Relaxed structures from a DFT study of Cl on S's site in free-standing monolayer 2H-WS2

They can include metastable forms and reference structures, such as a clean host or a free molecule. Learned potentials proposed many of the starting structures, and made any amorphous part.

A slab (ClS71W36, net moment 1 μB), relaxed in rev-vdW-DF2:
108
Lattice="19.0394 0 0 -9.5197 16.4886 0 0 0 19" pbc="T T F"
S 3.199 1.83 7.775
S 6.358 1.831 7.8
S 9.525 1.832 7.813
S 12.698 1.832 7.826
S -1.597 4.547 7.846
S 1.597 4.603 7.775
S 4.77 4.586 7.797
S 7.942 4.583 7.806
S 11.113 4.581 7.82
S 14.284 4.576 7.835
S -3.172 7.316 7.831
S -0.006 7.317 7.819
S 3.177 7.339 7.8
S 6.353 7.335 7.807
S 9.525 7.331 7.816
S 12.696 7.327 7.825
S -4.762 10.075 7.825
S -1.59 10.072 7.82
S 1.585 10.077 7.812
S 4.762 10.081 7.813
S 7.937 10.082 7.82
S 11.107 10.08 7.825
S -6.356 12.831 7.83
S -3.178 12.823 7.82
S -0.001 12.824 7.816
S 3.176 12.828 7.818
S 6.349 12.829 7.826
S 9.519 12.831 7.835
S -7.967 15.58 7.846
S -4.772 15.573 7.819
S -1.587 15.57 7.812
S 1.591 15.573 7.818
S 4.77 15.579 7.834
S -0.014 1.824 7.885
S 15.879 1.84 7.853
S 7.947 15.58 7.853
W 1.636 2.776 9.31
W 3.161 0.019 9.39
W 6.346 0.004 9.383
W 9.518 0 9.389
W 12.691 0 9.401
W 15.868 0.001 9.424
W 4.77 2.748 9.369
W 7.935 2.75 9.383
W 11.104 2.748 9.394
W 14.272 2.747 9.414
W 0.01 5.476 9.39
W 3.179 5.505 9.369
W 6.353 5.5 9.377
W 9.522 5.497 9.389
W 12.693 5.496 9.402
W 15.866 5.491 9.416
W -4.759 8.243 9.401
W -1.585 8.242 9.397
W 1.59 8.242 9.384
W 4.762 8.245 9.383
W 7.935 8.246 9.389
W 11.107 8.245 9.397
W -6.348 10.994 9.401
W -3.173 10.992 9.397
W -0.001 10.99 9.391
W 3.172 10.991 9.389
W 6.345 10.991 9.394
W 9.519 10.992 9.402
W -4.761 13.744 9.397
W -1.589 13.741 9.39
W 1.585 13.74 9.392
W 4.759 13.739 9.401
W 7.929 13.735 9.414
W 11.101 13.743 9.416
W 17.437 2.74 9.453
W 9.505 16.48 9.453
S 3.162 1.857 10.946
S 1.602 4.557 10.945
S 4.763 4.582 10.943
S 6.345 1.836 10.957
S 9.513 1.832 10.964
S 12.677 1.829 10.979
S 15.831 1.828 11.006
S -1.58 4.596 10.995
S 7.931 4.581 10.959
S 11.1 4.58 10.971
S 14.271 4.583 10.988
S -3.17 7.334 10.979
S 0.01 7.317 10.961
S 3.176 7.325 10.957
S 6.346 7.326 10.959
S 9.517 7.327 10.967
S 12.691 7.33 10.976
S -4.758 10.077 10.974
S -1.583 10.076 10.971
S 1.587 10.071 10.963
S 4.756 10.071 10.964
S 7.93 10.071 10.971
S 11.107 10.075 10.976
S -6.34 12.825 10.978
S -3.172 12.828 10.971
S -0.002 12.823 10.965
S 3.168 12.819 10.969
S 6.336 12.813 10.979
S 9.518 12.816 10.988
S 7.912 15.544 11.006
S -7.916 15.571 10.994
S -4.765 15.587 10.96
S -1.591 15.575 10.962
S 1.579 15.57 10.969
S 4.749 15.567 10.984
Cl -0.154 1.744 11.225

A slab (ClS161W81, net moment 1 μB), relaxed in r2SCAN+rVV10:
243
Lattice="28.5298 0 0 -14.2649 24.7075 0 0 0 19" pbc="T T F"
S 3.204 1.816 7.777
S 6.353 1.826 7.804
S 9.516 1.828 7.812
S 12.684 1.829 7.816
S 15.853 1.83 7.822
S 19.022 1.83 7.831
S 22.193 1.83 7.844
S 1.589 4.612 7.777
S 4.764 4.581 7.799
S 7.933 4.576 7.805
S 11.101 4.576 7.812
S 14.269 4.576 7.819
S 17.438 4.576 7.827
S 20.608 4.575 7.838
S -3.171 7.308 7.845
S -0.009 7.312 7.831
S 3.173 7.334 7.805
S 6.345 7.327 7.805
S 9.515 7.324 7.81
S 12.685 7.322 7.817
S 15.854 7.322 7.824
S 19.023 7.321 7.832
S 22.192 7.317 7.84
S -4.755 10.06 7.836
S -1.588 10.06 7.831
S 1.581 10.067 7.819
S 4.756 10.072 7.812
S 7.928 10.071 7.812
S 11.099 10.069 7.817
S 14.269 10.068 7.823
S 17.438 10.067 7.829
S 20.607 10.065 7.834
S -6.34 12.809 7.833
S -3.172 12.808 7.83
S -0.003 12.81 7.824
S 3.168 12.813 7.818
S 6.341 12.815 7.816
S 9.512 12.815 7.819
S 12.683 12.814 7.824
S 15.852 12.813 7.829
S 19.021 12.812 7.832
S -7.927 15.557 7.833
S -4.757 15.555 7.83
S -1.588 15.555 7.826
S 1.583 15.557 7.821
S 4.755 15.558 7.82
S 7.926 15.559 7.822
S 11.097 15.559 7.827
S 14.266 15.56 7.832
S 17.434 15.559 7.834
S -9.515 18.305 7.836
S -6.344 18.302 7.83
S -3.173 18.3 7.826
S -0.001 18.301 7.823
S 3.17 18.302 7.822
S 6.341 18.304 7.825
S 9.511 18.304 7.831
S 12.682 18.305 7.838
S 15.848 18.306 7.84
S -7.932 21.047 7.831
S -4.758 21.045 7.824
S -1.586 21.046 7.821
S 1.585 21.047 7.822
S 4.757 21.048 7.826
S 11.096 21.05 7.844
S -11.107 21.053 7.845
S 7.928 21.05 7.834
S -9.522 23.79 7.83
S -6.341 23.789 7.818
S -3.169 23.79 7.818
S 0.001 23.791 7.82
S 3.172 23.792 7.825
S 6.344 23.794 7.834
S -0.012 1.824 7.91
S 25.372 1.839 7.872
S -1.598 4.542 7.864
S 23.778 4.571 7.853
S 14.263 21.052 7.853
S -12.715 23.798 7.863
S 9.519 23.798 7.851
S 12.693 23.798 7.872
W 1.653 2.784 9.292
W 3.16 0.012 9.391
W 6.341 0.004 9.378
W 9.511 0 9.378
W 12.68 0 9.38
W 15.849 -0.001 9.385
W 19.018 -0.001 9.392
W 22.187 -0.001 9.405
W 25.36 0 9.429
W 4.768 2.744 9.359
W 7.93 2.747 9.371
W 11.098 2.746 9.376
W 14.265 2.745 9.381
W 17.433 2.745 9.389
W 20.601 2.745 9.4
W 23.765 2.744 9.419
W 0.006 5.476 9.391
W 3.175 5.502 9.359
W 6.347 5.495 9.364
W 9.514 5.492 9.371
W 12.682 5.491 9.378
W 15.85 5.491 9.386
W 19.019 5.491 9.395
W 22.188 5.49 9.407
W 25.358 5.486 9.42
W -4.755 8.233 9.403
W -1.583 8.233 9.398
W 1.589 8.235 9.378
W 4.759 8.24 9.371
W 7.928 8.238 9.371
W 11.097 8.237 9.377
W 14.266 8.236 9.383
W 17.435 8.236 9.391
W 20.605 8.236 9.398
W -6.339 10.98 9.397
W -3.169 10.979 9.395
W 0.001 10.979 9.387
W 3.17 10.982 9.378
W 6.342 10.983 9.376
W 9.511 10.982 9.378
W 12.681 10.982 9.383
W 15.851 10.982 9.389
W 19.02 10.981 9.394
W -7.925 13.727 9.395
W -4.755 13.726 9.394
W -1.585 13.725 9.389
W 1.585 13.726 9.383
W 4.755 13.727 9.38
W 7.925 13.727 9.381
W 11.095 13.726 9.386
W 14.265 13.726 9.391
W 17.435 13.727 9.394
W -9.51 16.473 9.397
W -6.341 16.472 9.393
W -3.171 16.471 9.389
W -0.001 16.471 9.386
W 3.169 16.471 9.383
W 6.339 16.471 9.385
W 9.509 16.47 9.389
W 12.679 16.471 9.395
W 15.85 16.472 9.398
W -11.097 19.218 9.403
W -7.926 19.219 9.395
W -4.756 19.217 9.389
W -1.586 19.217 9.386
W 1.584 19.216 9.385
W 4.754 19.216 9.387
W 7.923 19.216 9.392
W 11.092 19.213 9.4
W 14.263 19.215 9.407
W -9.511 21.965 9.398
W -6.341 21.964 9.387
W -3.17 21.962 9.383
W -0.001 21.962 9.383
W 3.169 21.962 9.387
W 6.338 21.961 9.394
W 9.508 21.96 9.405
W 12.674 21.954 9.419
W 15.845 21.963 9.42
W 26.927 2.74 9.459
W 14.251 24.695 9.459
S 6.342 1.838 10.934
S 9.511 1.833 10.937
S 12.678 1.831 10.942
S 15.846 1.829 10.947
S 3.161 1.856 10.924
S 1.603 4.554 10.924
S 4.761 4.579 10.919
S 7.927 4.578 10.931
S 11.094 4.576 10.938
S 14.262 4.575 10.944
S 0.012 7.314 10.947
S 3.178 7.319 10.935
S 6.343 7.321 10.931
S 9.51 7.321 10.935
S 12.678 7.32 10.942
S 15.847 7.32 10.949
S 1.59 10.063 10.943
S 4.758 10.066 10.937
S 7.925 10.065 10.938
S 11.094 10.065 10.942
S 14.263 10.065 10.948
S 0.003 12.81 10.949
S 3.171 12.81 10.943
S 6.34 12.81 10.942
S 9.508 12.809 10.944
S 12.678 12.809 10.949
S 1.585 15.556 10.946
S 4.754 15.554 10.945
S 7.922 15.553 10.947
S 0 18.302 10.948
S 3.168 18.3 10.947
S -1.586 21.048 10.946
S 1.582 21.046 10.947
S -4.754 21.05 10.949
S -9.51 23.806 10.947
S -6.34 23.798 10.943
S -3.171 23.795 10.943
S -0.002 23.792 10.945
S 19.011 1.828 10.956
S 22.172 1.827 10.971
S 25.321 1.827 10.996
S -1.577 4.593 10.985
S 17.43 4.575 10.952
S 20.597 4.575 10.963
S 23.765 4.579 10.98
S -3.167 7.327 10.968
S 19.016 7.321 10.957
S 22.187 7.324 10.965
S -4.754 10.068 10.961
S -1.579 10.066 10.956
S 17.433 10.066 10.954
S 20.604 10.067 10.959
S -6.339 12.812 10.958
S -3.168 12.812 10.955
S 15.849 12.81 10.954
S 19.02 12.811 10.957
S -7.924 15.557 10.958
S -4.754 15.557 10.955
S -1.584 15.557 10.95
S 11.092 15.552 10.952
S 14.263 15.553 10.957
S 17.435 15.555 10.959
S -9.508 18.302 10.961
S -6.338 18.304 10.955
S -3.169 18.303 10.95
S 6.336 18.298 10.95
S 9.504 18.295 10.956
S 12.676 18.295 10.963
S 15.851 18.298 10.965
S -11.088 21.046 10.968
S 4.75 21.044 10.951
S 7.917 21.042 10.959
S 11.083 21.034 10.971
S 14.263 21.037 10.979
S -7.922 21.052 10.956
S -12.661 23.791 10.985
S 3.165 23.791 10.95
S 6.331 23.789 10.959
S 9.498 23.786 10.975
S 12.658 23.761 10.996
Cl -0.161 1.738 11.223

A slab (ClS71W36, charge -1), relaxed in rev-vdW-DF2:
108
Lattice="19.0394 0 0 -9.5197 16.4886 0 0 0 19" pbc="T T F"
S -0.027 1.818 7.62
S 3.193 1.827 7.597
S 6.357 1.829 7.64
S 1.591 4.599 7.598
S 4.771 4.587 7.634
S 3.176 7.339 7.641
S 9.528 1.832 7.661
S 12.705 1.83 7.676
S -1.594 4.509 7.716
S 7.944 4.582 7.655
S 11.116 4.581 7.675
S 14.286 4.578 7.689
S -3.17 7.305 7.687
S -0.009 7.318 7.657
S 6.353 7.337 7.655
S 9.527 7.333 7.671
S 12.698 7.327 7.682
S -4.763 10.075 7.68
S -1.592 10.071 7.67
S 1.585 10.078 7.658
S 4.763 10.083 7.662
S 7.938 10.085 7.675
S 11.108 10.082 7.682
S -6.365 12.839 7.687
S -3.18 12.822 7.67
S -0.001 12.824 7.663
S 3.18 12.831 7.669
S 6.351 12.836 7.676
S 9.521 12.831 7.689
S -7.999 15.603 7.716
S -4.773 15.57 7.656
S -1.585 15.569 7.657
S 1.596 15.574 7.669
S 4.784 15.586 7.688
S 15.926 1.857 7.751
S 7.985 15.612 7.752
W 1.575 2.74 9.097
W 3.166 0.025 9.222
W 6.342 0.003 9.224
W 9.518 0 9.235
W 4.76 2.748 9.198
W 7.931 2.747 9.227
W 11.107 2.743 9.246
W 0.018 5.476 9.223
W 3.173 5.496 9.199
W 6.348 5.497 9.22
W 9.521 5.496 9.241
W -1.581 8.237 9.246
W 1.587 8.239 9.224
W 4.757 8.243 9.228
W 7.933 8.245 9.241
W -3.173 10.992 9.247
W 0 10.991 9.237
W 3.172 10.991 9.236
W 6.342 10.995 9.246
W -4.763 13.749 9.245
W -1.588 13.741 9.237
W 1.585 13.74 9.24
W 12.697 -0.001 9.253
W 15.869 0.001 9.293
W 0.012 0.129 9.339
W -1.472 2.694 9.34
W 14.265 2.757 9.267
W 12.696 5.495 9.258
W 15.861 5.48 9.275
W -4.754 8.242 9.256
W 11.108 8.246 9.253
W -6.346 10.999 9.256
W 9.52 10.996 9.258
W 4.761 13.744 9.254
W 7.934 13.723 9.267
W 11.09 13.744 9.275
S 6.329 1.837 10.795
S 9.509 1.831 10.811
S 12.679 1.827 10.835
S 15.844 1.84 10.85
S 3.115 1.865 10.76
S 1.586 4.512 10.76
S -1.551 4.583 10.846
S 4.752 4.575 10.777
S 7.924 4.578 10.804
S 11.099 4.577 10.822
S 14.273 4.58 10.847
S -3.162 7.327 10.831
S 0.015 7.308 10.803
S 3.169 7.31 10.795
S 6.34 7.321 10.804
S 9.515 7.326 10.819
S 12.694 7.33 10.831
S -4.756 10.079 10.827
S -1.581 10.074 10.817
S 1.587 10.066 10.806
S 4.753 10.068 10.811
S 7.927 10.072 10.822
S 11.108 10.077 10.831
S -6.342 12.836 10.831
S -3.172 12.831 10.817
S -0.002 12.823 10.812
S 3.167 12.819 10.816
S 6.335 12.815 10.835
S 9.516 12.819 10.847
S -7.912 15.603 10.846
S -4.77 15.596 10.802
S -1.595 15.578 10.805
S 1.579 15.57 10.816
S 4.749 15.566 10.844
S 7.931 15.551 10.85
Cl -0.298 1.663 11.403

A slab (ClS161W81, charge -1), relaxed in r2SCAN+rVV10:
243
Lattice="28.5298 0 0 -14.2649 24.7075 0 0 0 19" pbc="T T F"
S -0.031 1.813 7.649
S 3.191 1.824 7.609
S 1.589 4.597 7.61
S 4.765 4.581 7.645
S 6.348 1.827 7.652
S 9.514 1.828 7.669
S 12.684 1.829 7.678
S 15.854 1.83 7.687
S 19.026 1.829 7.697
S 22.2 1.826 7.708
S -1.592 4.503 7.739
S 7.933 4.576 7.661
S 11.101 4.575 7.674
S 14.271 4.576 7.684
S 17.442 4.575 7.694
S 20.613 4.573 7.707
S 23.782 4.569 7.718
S -3.165 7.292 7.71
S -0.009 7.308 7.675
S 3.171 7.33 7.652
S 6.344 7.327 7.661
S 9.515 7.324 7.672
S 12.686 7.323 7.682
S 15.856 7.322 7.691
S 19.027 7.319 7.7
S 22.197 7.313 7.708
S -4.752 10.054 7.7
S -1.588 10.056 7.69
S 1.581 10.066 7.673
S 4.755 10.07 7.67
S 7.928 10.071 7.674
S 11.099 10.07 7.682
S 14.27 10.069 7.69
S 17.44 10.067 7.697
S 20.609 10.063 7.701
S -6.339 12.808 7.698
S -3.172 12.806 7.693
S -0.003 12.809 7.683
S 3.168 12.813 7.677
S 6.341 12.815 7.679
S 9.513 12.816 7.684
S 12.684 12.816 7.692
S 15.853 12.815 7.697
S 19.022 12.812 7.699
S -7.928 15.559 7.698
S -4.758 15.555 7.693
S -1.588 15.554 7.687
S 1.583 15.557 7.682
S 4.755 15.559 7.682
S 7.927 15.561 7.687
S 11.098 15.563 7.694
S 14.267 15.564 7.7
S 17.434 15.562 7.701
S -9.519 18.31 7.701
S -6.346 18.303 7.693
S -3.173 18.3 7.687
S -0.002 18.301 7.684
S 3.17 18.303 7.685
S 6.342 18.305 7.689
S 9.513 18.308 7.697
S 12.682 18.31 7.707
S 15.847 18.312 7.708
S -7.935 21.049 7.69
S -4.758 21.045 7.683
S -1.586 21.045 7.682
S 1.586 21.047 7.685
S 4.758 21.049 7.69
S -11.117 21.066 7.71
S 7.931 21.054 7.701
S 11.097 21.058 7.708
S 14.262 21.057 7.718
S -12.747 23.823 7.738
S -9.526 23.791 7.675
S -6.342 23.789 7.673
S -3.169 23.79 7.677
S 0.002 23.791 7.682
S 3.174 23.792 7.689
S 6.349 23.794 7.701
S 9.531 23.805 7.719
S 25.414 1.851 7.778
S 12.726 23.829 7.778
W 1.579 2.741 9.093
W 3.162 0.03 9.228
W 6.335 0.005 9.227
W 9.508 0 9.234
W 12.679 -0.001 9.241
W 15.849 -0.002 9.248
W 4.755 2.747 9.198
W 7.922 2.745 9.224
W 11.094 2.744 9.236
W 14.265 2.744 9.245
W 0.022 5.469 9.228
W 3.172 5.49 9.198
W 6.343 5.492 9.215
W 9.511 5.49 9.231
W 12.681 5.49 9.242
W 1.587 8.229 9.227
W 4.753 8.233 9.224
W 7.925 8.237 9.231
W 11.096 8.236 9.24
W 14.267 8.236 9.25
W 0.002 10.977 9.243
W 3.169 10.979 9.235
W 6.339 10.981 9.236
W 9.51 10.982 9.242
W 12.681 10.982 9.25
W -1.584 13.724 9.25
W 1.584 13.725 9.243
W 4.753 13.726 9.241
W 7.924 13.727 9.245
W -0.001 16.471 9.247
W 3.168 16.471 9.245
W 6.338 16.472 9.248
W -4.757 19.219 9.25
W -1.586 19.217 9.247
W 1.583 19.216 9.247
W -6.343 21.966 9.243
W -3.172 21.962 9.242
W -0.002 21.961 9.245
W 3.169 21.961 9.25
W 19.019 -0.002 9.257
W 22.193 -0.002 9.273
W 25.36 0 9.309
W 17.435 2.743 9.254
W 20.607 2.739 9.266
W 23.759 2.753 9.285
W 15.851 5.489 9.252
W 19.022 5.488 9.262
W 22.195 5.487 9.274
W 25.357 5.471 9.287
W -4.746 8.227 9.267
W -1.577 8.225 9.254
W 17.438 8.235 9.258
W 20.609 8.234 9.265
W -6.335 10.978 9.262
W -3.166 10.976 9.256
W 15.852 10.982 9.257
W 19.023 10.981 9.261
W -7.923 13.728 9.26
W -4.753 13.725 9.257
W 11.095 13.728 9.252
W 14.266 13.729 9.258
W 17.437 13.729 9.261
W -9.51 16.478 9.262
W -6.34 16.474 9.257
W -3.17 16.471 9.251
W 9.508 16.473 9.255
W 12.679 16.475 9.262
W 15.85 16.477 9.265
W -11.098 19.23 9.267
W -7.928 19.223 9.256
W 4.753 19.216 9.25
W 7.923 19.217 9.257
W 11.091 19.222 9.267
W 14.264 19.223 9.274
W 12.678 21.945 9.285
W -9.515 21.975 9.253
W 6.338 21.961 9.259
W 9.51 21.966 9.273
W 15.832 21.97 9.287
W 0.008 0.124 9.353
W -1.475 2.691 9.353
S 3.112 1.868 10.75
S 1.589 4.506 10.75
S 6.324 1.839 10.783
S 9.502 1.833 10.793
S 12.675 1.83 10.803
S 15.845 1.828 10.811
S 19.014 1.826 10.822
S 22.178 1.824 10.842
S -1.544 4.579 10.844
S 4.751 4.573 10.764
S 7.919 4.575 10.786
S 11.09 4.574 10.798
S 14.261 4.574 10.808
S 17.431 4.573 10.818
S 20.601 4.572 10.829
S 23.772 4.574 10.85
S -3.154 7.316 10.829
S 0.02 7.298 10.796
S 3.169 7.302 10.783
S 6.337 7.315 10.786
S 9.506 7.318 10.796
S 12.676 7.319 10.806
S 15.848 7.319 10.815
S 19.02 7.319 10.824
S 22.194 7.321 10.831
S -4.747 10.063 10.823
S -1.574 10.059 10.813
S 1.59 10.054 10.796
S 4.753 10.058 10.793
S 7.922 10.062 10.798
S 11.092 10.064 10.806
S 14.263 10.065 10.814
S 17.435 10.066 10.821
S 20.608 10.066 10.825
S -6.336 12.811 10.821
S -3.165 12.809 10.816
S 0.004 12.806 10.807
S 3.17 12.805 10.802
S 6.337 12.807 10.803
S 9.506 12.809 10.808
S 12.678 12.81 10.815
S 15.85 12.812 10.821
S 19.022 12.813 10.823
S -7.923 15.56 10.821
S -4.753 15.558 10.817
S -1.583 15.555 10.811
S 1.585 15.553 10.807
S 4.752 15.553 10.807
S 7.92 15.554 10.811
S 11.091 15.555 10.818
S 14.264 15.557 10.824
S 17.437 15.559 10.825
S -9.509 18.311 10.823
S -6.339 18.307 10.816
S -3.17 18.304 10.811
S -0.002 18.301 10.809
S 3.167 18.299 10.809
S 6.335 18.299 10.814
S 9.504 18.299 10.822
S 12.675 18.301 10.829
S 15.853 18.305 10.831
S -1.588 21.048 10.807
S 1.581 21.046 10.809
S 4.749 21.044 10.815
S 7.918 21.043 10.824
S 11.083 21.04 10.842
S 14.262 21.045 10.85
S -11.091 21.064 10.829
S -7.925 21.06 10.813
S -4.757 21.053 10.807
S -12.656 23.827 10.844
S -9.519 23.821 10.796
S -6.348 23.803 10.796
S -3.175 23.795 10.801
S -0.005 23.792 10.807
S 3.165 23.79 10.814
S 6.333 23.788 10.824
S 25.337 1.837 10.853
S 9.5 23.786 10.85
S 12.676 23.77 10.853
Cl -0.299 1.66 11.391
